Relaxed structures from a DFT study of these cases:
- dissolved Al in Re (P63/mmc)
- Al on Re's site in Re (P63/mmc)
- Al migration by the vacancy mechanism in Re (P63/mmc)

They can include metastable forms and reference structures, such as a clean host or a free molecule. Learned potentials proposed many of the starting structures, and made any amorphous part.

The perfect supercell (Re96), relaxed in r2SCAN:
96
Lattice="11.0358 0 0 -5.5179 9.5573 0 0 0 13.3798" pbc="T T T"
Re -0.002 1.592 1.116
Re 2.756 1.592 1.116
Re 5.516 1.592 1.116
Re 8.274 1.592 1.116
Re -1.382 3.981 1.116
Re 1.377 3.981 1.116
Re 4.136 3.981 1.116
Re 6.895 3.981 1.116
Re -2.761 6.37 1.116
Re -0.002 6.37 1.116
Re 2.757 6.37 1.116
Re 5.516 6.37 1.116
Re -4.141 8.76 1.116
Re -1.382 8.76 1.116
Re 1.377 8.76 1.116
Re 4.136 8.76 1.116
Re 1.374 0.797 3.343
Re 4.133 0.797 3.343
Re 6.892 0.797 3.343
Re 9.651 0.797 3.343
Re -0.005 3.187 3.343
Re 2.754 3.186 3.343
Re 5.512 3.187 3.343
Re 8.271 3.187 3.343
Re -1.385 5.576 3.343
Re 1.374 5.576 3.343
Re 4.133 5.576 3.343
Re 6.892 5.576 3.343
Re -2.764 7.965 3.343
Re -0.006 7.965 3.343
Re 2.754 7.965 3.343
Re 5.512 7.965 3.343
Re -0.003 1.592 5.576
Re 2.756 1.592 5.576
Re 5.515 1.592 5.576
Re 8.274 1.592 5.576
Re -1.382 3.981 5.576
Re 1.377 3.981 5.576
Re 4.136 3.981 5.576
Re 6.895 3.981 5.576
Re -2.761 6.37 5.576
Re -0.002 6.37 5.576
Re 2.756 6.37 5.576
Re 5.515 6.37 5.576
Re -4.141 8.76 5.576
Re -1.382 8.76 5.576
Re 1.377 8.76 5.576
Re 4.136 8.76 5.576
Re 1.374 0.797 7.803
Re 4.133 0.797 7.803
Re 6.892 0.797 7.803
Re 9.651 0.797 7.803
Re -0.005 3.186 7.803
Re 2.754 3.186 7.803
Re 5.513 3.186 7.803
Re 8.271 3.186 7.803
Re -1.385 5.576 7.803
Re 1.374 5.576 7.803
Re 4.133 5.576 7.803
Re 6.892 5.576 7.803
Re -2.764 7.965 7.803
Re -0.005 7.965 7.803
Re 2.754 7.965 7.803
Re 5.513 7.965 7.803
Re -0.002 1.592 10.036
Re 2.756 1.592 10.036
Re 5.516 1.592 10.036
Re 8.274 1.592 10.036
Re -1.382 3.981 10.036
Re 1.377 3.981 10.036
Re 4.136 3.981 10.036
Re 6.895 3.981 10.036
Re -2.761 6.37 10.036
Re -0.002 6.37 10.036
Re 2.757 6.37 10.036
Re 5.516 6.37 10.036
Re -4.141 8.76 10.036
Re -1.382 8.76 10.036
Re 1.377 8.76 10.036
Re 4.136 8.76 10.036
Re 1.374 0.797 12.263
Re 4.133 0.797 12.263
Re 6.892 0.797 12.263
Re 9.651 0.797 12.263
Re -0.005 3.186 12.263
Re 2.754 3.186 12.263
Re 5.513 3.186 12.263
Re 8.271 3.186 12.263
Re -1.385 5.576 12.263
Re 1.374 5.576 12.263
Re 4.133 5.576 12.263
Re 6.892 5.576 12.263
Re -2.764 7.965 12.263
Re -0.005 7.965 12.263
Re 2.754 7.965 12.263
Re 5.513 7.965 12.263
